Relaxed crystal structures

Ca2MnTeO6 (R-3), relaxed in r2SCAN+U:
{"group": "R-3", "cell": {"a": 5.626, "c": 13.476}, "sites": [["Ca", "6c", 0, 0, 0.2592], ["Mn", "3a", 0, 0, 0], ["Te", "3b", 0, 0, 0.5], ["O", "18f", 0.0272, 0.4247, 0.2493]]}

Ca2La3Mn3O12 (P1), relaxed in r2SCAN+U:
{"group": "P1", "cell": {"a": 5.586, "b": 5.567, "c": 7.852, "alpha": 89.92, "beta": 89.77, "gamma": 90.3}, "sites": [["Ca", "1a", 0.988, 0.05, 0.25], ["La", "1a", 0.5012, 0.5475, 0.2456], ["La", "1a", 0.0089, 0.982, 0.7418], ["La", "1a", 0.497, 0.4789, 0.7434], ["Ca", "1a", -0.0021, 0.5145, -0.0004], ["Mn", "1a", 0.4988, 0.0145, -0.0022], ["Mn", "1a", 0.0002, 0.51, 0.4918], ["Mn", "1a", 0.5012, 0.0125, 0.4895], ["O", "1a", 0.0772, 0.4813, 0.2675], ["O", "1a", 0.412, 1.0007, 0.2435], ["O", "1a", 0.9282, 0.5289, 0.7227], ["O", "1a", 0.5777, 0.0208, 0.741], ["O", "1a", 0.6676, 0.3015, 0.0252], ["O", "1a", 0.3242, 0.7316, 0.9572], ["O", "1a", 0.2253, 0.1969, 0.9455], ["O", "1a", 0.7756, 0.8393, 0.0397], ["O", "1a", 0.2352, 0.2359, 0.5389], ["O", "1a", 0.7696, 0.7906, 0.4487], ["O", "1a", 0.2786, 0.7406, 0.5313], ["O", "1a", 0.7213, 0.2827, 0.4566]]}

Ca3Mn4Sc2O11 (C2/m), relaxed in r2SCAN+U:
{"group": "C2/m", "cell": {"a": 10.283, "b": 3.136, "c": 14.466, "beta": 99.33}, "sites": [["Ca", "2a", 0, 0, 0], ["Ca", "4i", 0.8666, 0, 0.3355], ["Mn", "4i", 0.2937, 0, 0.104], ["Mn", "4i", 0.6286, 0, 0.4545], ["Sc", "4i", 0.5866, 0, 0.2053], ["O", "4i", 0.6539, 0, 0.0573], ["O", "4i", 0.9494, 0, 0.1506], ["O", "4i", 0.2226, 0, 0.2325], ["O", "4i", 0.5297, 0, 0.3327], ["O", "4i", 0.2599, 0, 0.4282], ["O", "2c", 0, 0, 0.5]]}

Ca3Mn4Sc2O11 (Cm), relaxed in r2SCAN+U:
{"group": "Cm", "cell": {"a": 10.319, "b": 3.096, "c": 14.718, "beta": 102.59}, "sites": [["Mn", "2a", 0, 0, 0], ["Mn", "2a", 0.8618, 0, 0.3502], ["Mn", "2a", 0.383, 0, 0.5532], ["Mn", "2a", 0.1374, 0, 0.6512], ["Ca", "2a", 0.3048, 0, 0.1191], ["Ca", "2a", 0.6948, 0, 0.8808], ["Ca", "2a", 0.6252, 0, 0.456], ["Sc", "2a", 0.0985, 0, 0.2495], ["Sc", "2a", 0.9014, 0, 0.75], ["O", "2a", 0.6267, 0, 0.025], ["O", "2a", 0.3733, 0, 0.9753], ["O", "2a", 0.9726, 0, 0.1239], ["O", "2a", 0.0274, 0, 0.8768], ["O", "2a", 0.7215, 0, 0.2224], ["O", "2a", 0.2783, 0, 0.7776], ["O", "2a", 0.4937, 0, 0.3057], ["O", "2a", 0.5092, 0, 0.697], ["O", "2a", 0.2474, 0, 0.398], ["O", "2a", 0.9975, 0, 0.5087], ["O", "2a", 0.7653, 0, 0.6045]]}

Ca2MnPoO6 (P21/m), relaxed in r2SCAN+U:
{"group": "P2_1/m", "cell": {"a": 5.468, "b": 8.121, "c": 5.695, "beta": 90.05}, "sites": [["Ca", "2e", 0.0159, 0.25, 0.4268], ["Ca", "2e", 0.4753, 0.25, 0.9526], ["Mn", "2a", 0, 0, 0], ["Po", "2d", 0.5, 0, 0.5], ["O", "2e", 0.6124, 0.25, 0.546], ["O", "2e", 0.8938, 0.25, 0.0369], ["O", "4f", 0.1815, 0.0555, 0.7181], ["O", "4f", 0.2821, 0.0584, 0.189]]}

Ca3Y2Mn4O11 (P1), relaxed in r2SCAN+U:
{"group": "P1", "cell": {"a": 5.836, "b": 5.527, "c": 8.806, "alpha": 82.99, "beta": 92.26, "gamma": 103.18}, "sites": [["Mn", "1a", 0, 0, 0], ["Ca", "1a", 0.4743, 0.7287, 0.1181], ["Ca", "1a", 0.5542, 0.2858, 0.924], ["Ca", "1a", 0.9343, 0.4442, 0.2061], ["Mn", "1a", 0.0964, 0.5595, 0.8464], ["Mn", "1a", 0.9163, 0.9209, 0.3543], ["Mn", "1a", 0.2111, 0.0714, 0.6507], ["Y", "1a", 0.3413, 0.6482, 0.4868], ["Y", "1a", 0.7548, 0.3381, 0.5744], ["O", "1a", 0.216, 0.3717, 0.0244], ["O", "1a", 0.8076, 0.6613, 0.9919], ["O", "1a", 0.7718, 0.0701, 0.1262], ["O", "1a", 0.2545, 0.8993, 0.9059], ["O", "1a", 0.1827, 0.7894, 0.2664], ["O", "1a", 0.905, 0.2439, 0.8072], ["O", "1a", 0.6593, 0.5907, 0.3598], ["O", "1a", 0.4379, 0.4095, 0.6901], ["O", "1a", 0.0439, 0.2502, 0.4456], ["O", "1a", 1.0376, 0.6941, 0.6393], ["O", "1a", 0.5057, 0.0017, 0.5465]]}

Ca2MnMoO6 (P-1), relaxed in r2SCAN+U:
{"group": "P-1", "cell": {"a": 5.421, "b": 5.68, "c": 7.666, "alpha": 90.35, "beta": 89.42, "gamma": 90.91}, "sites": [["Ca", "2i", 0.9857, 0.0744, 0.2501], ["Ca", "2i", 0.5034, 0.5477, 0.2563], ["Mn", "1c", 0, 0.5, 0], ["Mn", "1g", 0, 0.5, 0.5], ["Mo", "1d", 0.5, 0, 0], ["Mo", "1f", 0.5, 0, 0.5], ["O", "2i", 0.0903, 0.4677, 0.2592], ["O", "2i", 0.402, 0.9694, 0.2454], ["O", "2i", 0.6776, 0.2844, 0.0507], ["O", "2i", 0.2143, 0.1769, 0.9534], ["O", "2i", 0.2205, 0.1787, 0.5503], ["O", "2i", 0.3031, 0.7019, 0.5467]]}

Ca2MnMoO6 (R-3), relaxed in r2SCAN+U:
{"group": "R-3", "cell": {"a": 5.517, "c": 26.357}, "sites": [["Ca", "6c", 0, 0, 0.3813], ["Ca", "6c", 0, 0, 0.1266], ["Mn", "3a", 0, 0, 0], ["Mn", "3b", 0, 0, 0.5], ["Mo", "6c", 0, 0, 0.2505], ["O", "18f", 0.3418, 0.2544, 0.0456], ["O", "18f", 0.0107, 0.4299, 0.1265]]}
